Relaxed surfaces of TiSiCo2 (Fm-3m)

Miller indices refer to the conventional cell with roughly a = 5.7 Å. A slab's termination, or an adsorbate's site, needn't be the most stable one. Unless it was free, the lattice is the bulk crystal's, which may come from another functional.

A (110) slab (10 Co, 5 Si and 5 Ti atoms, net moment 5.3 μB), relaxed in RPBE:
20
Lattice="4.0962 0 0 0 5.7929 0 0 0 22.8924" pbc="T T F"
Ti 0 0 7.265
Si 0 2.896 7.379
Co 2.048 1.528 7.503
Co 2.048 4.265 7.503
Si 2.048 0 9.348
Co 0 1.397 9.391
Ti 2.048 2.896 9.419
Co 0 4.396 9.391
Ti 0 0 11.446
Co 2.048 1.425 11.446
Si 0 2.896 11.446
Co 2.048 4.368 11.446
Si 2.048 0 13.545
Co 0 1.397 13.501
Ti 2.048 2.896 13.473
Co 0 4.396 13.501
Co 2.048 1.528 15.39
Co 2.048 4.265 15.39
Si 0 2.896 15.513
Ti 0 0 15.627

A (110) slab with N added as an adsorbate (20 Co, 1 N, 10 Si and 10 Ti atoms, net moment 10.5 μB), relaxed in RPBE with the first 24 atoms held:
41
Lattice="4.0962 5.7929 0 -4.0962 5.7929 0 0 0 22.8924" pbc="T T F"
Ti 0 0 6.019
Ti 0 5.793 6.019
Si 0 2.896 6.125
Si 0 8.689 6.125
Co -2.048 4.264 6.254
Co 2.048 4.264 6.254
Co -2.048 7.322 6.254
Co 2.048 7.322 6.254
Co 0 1.397 8.141
Co 0 4.395 8.141
Si -2.048 5.793 8.1
Si 2.048 5.793 8.1
Co 0 7.19 8.141
Co 0 10.188 8.141
Ti -2.048 2.896 8.169
Ti 2.048 2.896 8.169
Ti 0 0 10.196
Si 0 2.896 10.196
Co -2.048 4.368 10.196
Co 2.048 4.368 10.196
Ti 0 5.793 10.196
Co -2.048 7.218 10.196
Co 2.048 7.218 10.196
Si 0 8.689 10.196
Ti 2.047 2.932 12.229
Si -2.048 5.792 12.219
Ti 2.048 8.652 12.228
Co 0.038 1.382 12.263
Co -0.039 4.409 12.262
Si 2.048 5.793 12.322
Co -0.039 7.176 12.264
Co 0.039 10.202 12.262
Co 2.048 4.316 14.138
Co 2.047 7.268 14.143
Si 0 2.895 14.25
Co -2.046 4.061 14.219
Co -2.051 7.519 14.219
Si -0.001 8.688 14.252
Ti -3.961 5.793 14.46
Ti -0.137 5.791 14.46
N -2.049 5.789 15.04
